Relaxed structures: P213 OsSi(100) on P3121 AlAsO4(10-12)

3 cells of OsSi(100) on 1 of AlAsO4(10-12), with [010] along [1-210]; the film is strained by +4.5% and −0.8% in the plane and −2.4% along its normal. The learned potential PET-MAD placed the film on the substrate, for up to three pairs of terminations. DFT then relaxed up to 6 Å on each side of the interface, with the rest of the substrate held and the rest of the film rigid, and the same atoms of each slab alone.

The interface (18 Al, 18 As, 72 O, 60 Os and 60 Si atoms), relaxed in r2SCAN+rVV10:
228
Lattice="4.9585 0 0 0 14.1191 0 0 0 57.6" pbc="T T F"
O 1.952 10.131 7.184
O 4.357 2.994 7.294
Al 1.204 10.624 8.639
As 3.777 3.529 8.702
O 1.302 12.415 8.742
O 4.474 10.21 8.933
O 2.121 3.3 8.973
O 4.05 5.206 9.026
As 0.341 13.622 9.423
O 1.412 0.66 10.074
O 4.495 2.81 10.092
O 2.016 9.915 10.074
Al 1.228 2.438 10.167
O 3.898 7.851 10.224
As 3.634 9.521 10.191
Al 3.548 6.181 10.307
O 4.324 12.903 10.623
O 1.872 5.862 10.745
O 4.163 10.066 11.697
O 1.779 2.931 11.772
O 4.462 5.811 12.106
O 3.748 1.005 12.242
As 1.164 6.375 12.159
Al 3.608 13.386 12.15
O 1.234 8.024 12.26
O 1.964 12.819 12.334
As 2.744 2.165 12.897
Al 0.2 9.298 12.893
O 1.958 5.67 13.453
O 4.48 12.693 13.505
O 3.716 3.352 13.6
Al 3.6 5.103 13.623
O 1.241 10.488 13.599
As 1.114 12.169 13.632
O 1.759 1.397 14.019
O 4.201 8.425 14.078
O 1.722 12.683 15.113
O 4.238 5.591 15.172
Al 1.12 1.886 15.567
O 1.236 3.636 15.591
As 3.593 8.939 15.558
O 3.72 10.62 15.591
O 4.437 1.319 15.738
O 2.001 8.415 15.685
As 0.252 4.8 16.299
Al 2.718 11.86 16.299
O 2.001 1.185 16.914
O 4.437 8.282 16.861
As 3.593 0.662 17.041
O 1.236 5.964 17.008
Al 1.12 7.715 17.032
O 3.72 13.1 17.008
O 4.238 4.009 17.427
O 1.722 11.037 17.486
O 4.201 1.176 18.521
O 1.759 8.204 18.58
Al 3.6 4.498 18.976
O 3.716 6.249 18.999
As 1.114 11.551 18.966
O 1.241 13.232 19
O 1.958 3.931 19.146
O 4.48 11.027 19.094
Al 0.239 0.353 19.708
As 2.731 7.412 19.708
O 4.48 3.798 20.322
O 1.958 10.894 20.27
O 1.241 1.593 20.416
As 1.114 3.274 20.449
O 3.716 8.576 20.416
Al 3.6 10.327 20.44
O 1.759 6.621 20.836
O 4.201 13.649 20.894
O 1.722 3.788 21.93
O 4.238 10.816 21.988
As 3.593 0.044 22.375
O 3.72 1.725 22.408
Al 1.12 7.11 22.384
O 1.236 8.861 22.408
O 4.414 6.537 22.501
O 2.001 13.639 22.502
Al 2.722 2.939 23.075
As 0.247 10.048 23.118
O 4.431 13.491 23.654
O 3.719 4.203 23.766
As 3.655 5.86 23.833
O 1.233 11.204 23.814
O 1.997 6.406 23.881
Al 1.127 12.981 23.889
O 1.821 1.967 24.199
O 4.143 9.312 24.197
O 4.392 6.402 25.225
O 1.251 4.24 25.337
O 1.64 13.52 25.463
As 1.142 2.586 25.582
O 1.654 8.974 25.599
Al 3.22 9.809 25.599
O 4.606 1.879 25.723
Al 1.065 5.922 25.715
O 3.309 11.511 25.916
As 2.397 12.705 26.753
O 2.105 2.177 26.939
O 4.076 8.938 26.978
O 1.705 6.483 27.13
As 0.927 9.167 27.151
O 0.899 10.875 27.202
O 3.74 13.887 27.169
Al 3.833 1.705 27.329
O 4.634 3.468 27.748
Os 1.465 7.635 28.841
Si 3.819 8.379 28.769
Si 4.192 13.368 28.825
Os 1.427 2.839 28.949
Os 1.271 12.143 28.87
Si 3.667 3.893 29.062
Si 1.631 0.435 29.661
Si 1.575 5.237 29.685
Os 3.853 1.464 29.907
Os 3.831 6.238 29.925
Si 1.754 9.896 29.853
Os 3.885 11.07 29.922
Os 0.044 3.936 31.138
Os 0.05 8.676 31.091
Si 2.307 2.855 31.211
Si 2.337 7.62 31.195
Si 2.355 12.322 31.192
Os 0.101 13.37 31.182
Si 4.812 1.433 32.109
Si 4.785 6.135 32.081
Si 4.792 10.863 32.084
Os 2.583 0.36 32.221
Os 2.547 5.042 32.217
Os 2.57 9.779 32.22
Os 1.348 2.714 33.43
Os 1.347 7.419 33.401
Os 1.362 12.119 33.423
Si 4.07 3.779 33.529
Si 4.09 8.484 33.514
Si 4.085 13.191 33.537
Si 1.603 0.547 34.386
Si 1.603 5.253 34.386
Si 1.603 9.96 34.386
Os 3.827 1.609 34.521
Os 3.827 6.316 34.521
Os 3.827 11.022 34.521
Os 0.112 3.965 35.723
Os 0.112 8.671 35.723
Os 0.112 13.378 35.723
Si 2.334 2.895 35.857
Si 2.334 7.601 35.857
Si 2.334 12.308 35.857
Si 4.817 1.423 36.705
Si 4.817 6.129 36.705
Si 4.817 10.835 36.705
Os 2.592 0.357 36.833
Os 2.592 5.063 36.833
Os 2.592 9.769 36.833
Os 1.347 2.716 38.041
Os 1.347 7.423 38.041
Os 1.347 12.129 38.041
Si 4.081 3.777 38.17
Si 4.081 8.483 38.17
Si 4.081 13.19 38.17
Si 1.603 0.547 39.019
Si 1.603 5.253 39.019
Si 1.603 9.96 39.019
Os 3.827 1.609 39.153
Os 3.827 6.316 39.153
Os 3.827 11.022 39.153
Os 0.112 3.965 40.356
Os 0.112 8.671 40.356
Os 0.112 13.378 40.356
Si 2.334 2.895 40.489
Si 2.334 7.601 40.489
Si 2.334 12.308 40.489
Si 4.817 1.423 41.337
Si 4.817 6.129 41.337
Si 4.817 10.835 41.337
Os 2.592 0.357 41.466
Os 2.592 5.063 41.466
Os 2.592 9.769 41.466
Os 1.347 2.716 42.674
Os 1.347 7.423 42.674
Os 1.347 12.129 42.674
Si 4.081 3.777 42.803
Si 4.081 8.483 42.803
Si 4.081 13.19 42.803
Si 1.603 0.547 43.651
Si 1.603 5.253 43.651
Si 1.603 9.96 43.651
Os 3.827 1.609 43.785
Os 3.827 6.316 43.785
Os 3.827 11.022 43.785
Os 0.112 3.965 44.988
Os 0.112 8.671 44.988
Os 0.112 13.378 44.988
Si 2.334 2.895 45.122
Si 2.334 7.601 45.122
Si 2.334 12.308 45.122
Si 4.817 1.423 45.97
Si 4.817 6.129 45.97
Si 4.817 10.835 45.97
Os 2.585 0.353 46.086
Os 2.585 5.059 46.086
Os 2.585 9.765 46.086
Os 1.364 2.712 47.299
Os 1.364 7.419 47.299
Os 1.364 12.125 47.299
Si 4.103 3.79 47.417
Si 4.103 8.496 47.417
Si 4.103 13.203 47.417
Si 1.545 0.502 48.247
Si 1.545 5.208 48.247
Si 1.545 9.914 48.247
Os 3.879 1.604 48.327
Os 3.879 6.31 48.327
Os 3.879 11.017 48.327
Os 0.035 3.859 49.629
Os 0.035 8.565 49.629
Os 0.035 13.271 49.629
Si 2.321 2.885 49.799
Si 2.321 7.591 49.799
Si 2.321 12.298 49.799
Os 2.491 0.516 50.412
Os 2.491 5.222 50.412
Os 2.491 9.929 50.412
Si 0.15 1.448 50.46
Si 0.15 6.154 50.46
Si 0.15 10.86 50.46

The strained slab of P213 OsSi(100) alone (60 Os and 60 Si atoms), relaxed in r2SCAN+rVV10:
120
Lattice="4.9585 0 0 0 14.1191 0 0 0 34.56" pbc="T T F"
Si 3.928 3.762 6.514
Si 3.927 8.469 6.514
Si 3.929 13.175 6.514
Os 1.47 2.88 6.59
Os 1.47 7.586 6.59
Os 1.471 12.293 6.59
Si 1.605 0.529 7.167
Si 1.604 5.236 7.166
Si 1.605 9.942 7.167
Os 3.892 1.492 7.404
Os 3.892 6.199 7.404
Os 3.892 10.905 7.404
Si 2.411 2.884 8.742
Os 0.069 3.95 8.723
Si 2.411 7.59 8.742
Os 0.069 8.656 8.723
Si 2.411 12.296 8.741
Os 0.069 13.363 8.723
Si 4.799 1.45 9.601
Si 4.799 6.157 9.601
Si 4.799 10.863 9.601
Os 2.577 0.356 9.735
Os 2.577 5.062 9.735
Os 2.577 9.769 9.735
Os 1.367 2.714 10.95
Os 1.367 7.42 10.95
Os 1.367 12.126 10.95
Si 4.077 3.779 11.062
Si 4.077 8.486 11.062
Si 4.077 13.192 11.062
Si 1.615 0.542 11.909
Si 1.615 5.249 11.909
Si 1.615 9.955 11.909
Os 3.84 1.605 12.044
Os 3.84 6.311 12.044
Os 3.84 11.018 12.044
Os 0.125 3.961 13.246
Os 0.125 8.667 13.246
Os 0.125 13.373 13.246
Si 2.346 2.89 13.38
Si 2.346 7.597 13.38
Si 2.346 12.303 13.38
Si 4.829 1.418 14.228
Si 4.829 6.125 14.228
Si 4.829 10.831 14.228
Os 2.604 0.352 14.356
Os 2.604 5.058 14.356
Os 2.604 9.765 14.356
Os 1.359 2.712 15.564
Os 1.359 7.418 15.564
Os 1.359 12.125 15.564
Si 4.094 3.772 15.694
Si 4.094 8.479 15.694
Si 4.094 13.185 15.694
Si 1.615 0.542 16.542
Si 1.615 5.249 16.542
Si 1.615 9.955 16.542
Os 3.84 1.605 16.676
Os 3.84 6.311 16.676
Os 3.84 11.018 16.676
Os 0.125 3.961 17.879
Os 0.125 8.667 17.879
Os 0.125 13.373 17.879
Si 2.346 2.89 18.012
Si 2.346 7.597 18.012
Si 2.346 12.303 18.012
Si 4.829 1.418 18.861
Si 4.829 6.125 18.861
Si 4.829 10.831 18.861
Os 2.604 0.352 18.989
Os 2.604 5.058 18.989
Os 2.604 9.765 18.989
Os 1.359 2.712 20.197
Os 1.359 7.418 20.197
Os 1.359 12.125 20.197
Si 4.094 3.772 20.326
Si 4.094 8.479 20.326
Si 4.094 13.185 20.326
Si 1.615 0.542 21.174
Si 1.615 5.249 21.174
Si 1.615 9.955 21.174
Os 3.84 1.605 21.309
Os 3.84 6.311 21.309
Os 3.84 11.018 21.309
Os 0.125 3.961 22.511
Os 0.125 8.667 22.511
Os 0.125 13.373 22.511
Si 2.346 2.89 22.645
Si 2.346 7.597 22.645
Si 2.346 12.303 22.645
Si 4.829 1.418 23.493
Si 4.829 6.125 23.493
Si 4.829 10.831 23.493
Os 2.597 0.348 23.609
Os 2.597 5.055 23.609
Os 2.597 9.761 23.609
Os 1.377 2.708 24.822
Os 1.377 7.414 24.822
Os 1.377 12.12 24.822
Si 4.115 3.785 24.94
Si 4.115 8.492 24.94
Si 4.115 13.198 24.94
Si 1.557 0.497 25.77
Os 3.892 1.599 25.85
Si 1.557 5.203 25.77
Os 3.892 6.306 25.85
Si 1.557 9.91 25.77
Os 3.892 11.012 25.85
Os 0.048 3.854 27.152
Os 0.048 8.56 27.152
Os 0.048 13.267 27.152
Si 2.333 2.88 27.322
Si 2.333 7.587 27.322
Si 2.333 12.293 27.322
Os 2.504 0.511 27.935
Os 2.504 5.218 27.935
Os 2.504 9.924 27.935
Si 0.162 1.443 27.983
Si 0.162 6.149 27.983
Si 0.162 10.856 27.983
